Relaxed point defects in Ba2Ag12In7 (P-6)

Each is one defect in a periodic cell, named by the atoms that it adds and removes. Nearby atoms may have rearranged, and its site needn't be the most stable one. Unless it was free, the lattice is the bulk crystal's, which may come from another functional.

One interstitial H atom (Ag24Ba4HIn14), relaxed in r2SCAN with the lattice free:
43
Lattice="0 0 -9.2598 -10.8063 -0.0965 0 -5.319 9.4288 0" pbc="T T T"
Ag -9.46 2.439 -7.089
Ag -14.571 6.951 -7.085
Ag -8.165 9.289 -7.059
Ag -6.944 3.898 -6.976
Ba -10.679 6.195 -6.989
Ag -5.271 1.451 -6.936
Ag -4.003 4.19 -6.937
In -7.815 0.012 -6.812
In -1.579 2.539 -6.82
In -6.685 6.79 -6.807
Ba -10.781 -0.058 -4.635
Ag -3.173 1.394 -4.635
Ag -7.995 1.994 -4.635
In -5.404 3.194 -4.635
Ag -10.585 3.431 -4.635
In -13.139 4.603 -4.635
In -8.187 4.946 -4.635
Ag -4.917 6.037 -4.635
Ag -13.132 7.437 -4.635
Ag -8.395 7.778 -4.635
In -10.864 9.139 -4.635
In -7.815 0.012 -2.458
In -6.685 6.79 -2.463
In -1.579 2.539 -2.45
Ag -5.271 1.451 -2.334
Ag -6.944 3.898 -2.294
Ag -4.003 4.19 -2.333
Ba -10.679 6.195 -2.281
Ag -9.46 2.439 -2.181
Ag -14.571 6.951 -2.185
Ag -8.165 9.289 -2.21
Ag -7.587 1.442 -0.005
Ag -2.902 1.741 -0.005
In -5.318 3.15 -0.005
Ag -11.234 3.312 -0.005
In -8.533 4.169 -0.005
In -13.424 5.081 -0.005
Ag -5.468 5.948 -0.005
H -9.297 5.963 -0.005
Ag -8.066 7.415 -0.005
Ag -12.882 7.883 -0.005
In -10.348 9.168 -0.005
Ba -16.083 9.316 -0.005

One Ag vacancy (Ag35Ba6In21), relaxed in r2SCAN:
62
Lattice="-10.8577 0 0 5.4289 -9.4031 0 0 0 13.8594" pbc="T T T"
Ba -5.364 -9.363 0
Ag 2.301 -7.474 0
In -0.441 -6.527 0
Ag -5.675 -5.906 0
In -3.043 -4.897 0
In -8.015 -4.355 0
Ag 0.008 -3.613 0
Ag -2.875 -2.036 0
Ag -7.655 -1.553 0
In -5.141 -0.263 0
Ag -2.808 -0.107 2.134
Ag -4.098 -6.867 2.214
Ag 1.333 -5.313 2.186
Ag -9.311 -2.423 2.182
In -2.388 -9.265 2.3
Ag 0.189 -7.99 2.335
Ba -5.396 -3.139 2.307
In 3.837 -6.834 2.369
Ag -1.573 -5.536 2.38
In -1.399 -2.644 2.36
Ba -5.396 -9.385 4.597
Ag 2.306 -8 4.567
Ag -2.561 -7.412 4.579
In 0.055 -6.26 4.633
Ag -5.359 -5.893 4.625
In -7.909 -4.682 4.56
Ag 0.302 -3.423 4.575
Ag -7.876 -1.832 4.589
Ag -3.061 -1.653 4.58
In -5.549 -0.251 4.63
In -2.885 -4.475 4.665
In -2.398 -9.289 6.93
Ag 0.223 -7.977 6.93
Ag -4.109 -6.937 6.93
In 3.817 -6.829 6.93
Ag -1.533 -5.587 6.93
Ag 1.414 -5.207 6.93
Ba -5.458 -3.132 6.93
In -1.422 -2.662 6.93
Ag -9.391 -2.322 6.93
Ag -2.747 -0.108 6.93
In 0.055 -6.26 9.226
Ag -5.359 -5.893 9.235
In -2.885 -4.475 9.195
In -5.549 -0.251 9.23
Ba -5.396 -9.385 9.263
Ag 2.306 -8 9.293
Ag -2.561 -7.412 9.28
In -7.909 -4.682 9.3
Ag 0.302 -3.423 9.285
Ag -7.876 -1.832 9.27
Ag -3.061 -1.653 9.279
Ag 0.189 -7.99 11.525
In 3.837 -6.834 11.491
Ag -1.573 -5.536 11.48
In -1.399 -2.644 11.5
In -2.388 -9.265 11.559
Ag -4.098 -6.867 11.646
Ba -5.396 -3.139 11.553
Ag 1.333 -5.313 11.673
Ag -9.311 -2.423 11.677
Ag -2.808 -0.107 11.725

One Ba vacancy (Ag36Ba5In21), relaxed in r2SCAN:
62
Lattice="-10.8577 0 0 5.4289 -9.4031 0 0 0 13.8594" pbc="T T T"
Ag 2.385 -8.032 0
Ag -2.719 -7.452 0
In 0 -6.269 0
Ag -5.382 -6.006 0
In -7.896 -4.631 0
In -2.899 -4.523 0
Ag 0.334 -3.322 0
Ag -7.939 -1.739 0
Ag -2.965 -1.658 0
In -5.491 -0.249 0
In -2.447 -9.274 2.208
In 3.826 -6.886 2.208
In -1.379 -2.647 2.208
Ag 0.195 -7.971 2.309
Ag -1.572 -5.586 2.309
Ag 1.377 -5.249 2.309
Ba -5.429 -3.134 2.287
Ag -4.135 -6.844 2.399
Ag -9.289 -2.401 2.399
Ag -2.863 -0.159 2.399
Ba 0 0 4.524
Ag 2.425 -7.73 4.606
Ag -2.478 -7.638 4.606
In 0 -6.269 4.612
Ag -5.681 -5.928 4.604
In -3.067 -4.776 4.632
In -8.032 -4.359 4.632
Ag 0.053 -3.438 4.606
Ag -2.883 -1.956 4.604
Ag -7.722 -1.519 4.604
In -5.188 -0.268 4.632
In -2.418 -9.276 6.93
Ag 0.228 -7.96 6.93
In 3.814 -6.859 6.93
Ag -4.142 -6.842 6.93
Ag -1.579 -5.62 6.93
Ag 1.351 -5.226 6.93
Ba -5.429 -3.134 6.93
In -1.396 -2.671 6.93
Ag -9.283 -2.395 6.93
Ag -2.861 -0.166 6.93
In 0 -6.269 9.248
In -3.067 -4.776 9.228
In -8.032 -4.359 9.228
In -5.188 -0.268 9.228
Ag 2.425 -7.73 9.254
Ag -2.478 -7.638 9.254
Ag -5.681 -5.928 9.256
Ag 0.053 -3.438 9.254
Ag -2.883 -1.956 9.256
Ag -7.722 -1.519 9.256
Ba 0 0 9.336
Ag -4.135 -6.844 11.461
Ag -9.289 -2.401 11.461
Ag -2.863 -0.159 11.461
Ag 0.195 -7.971 11.55
Ag -1.572 -5.586 11.55
Ag 1.377 -5.249 11.55
Ba -5.429 -3.134 11.572
In -2.447 -9.274 11.652
In 3.826 -6.886 11.652
In -1.379 -2.647 11.652
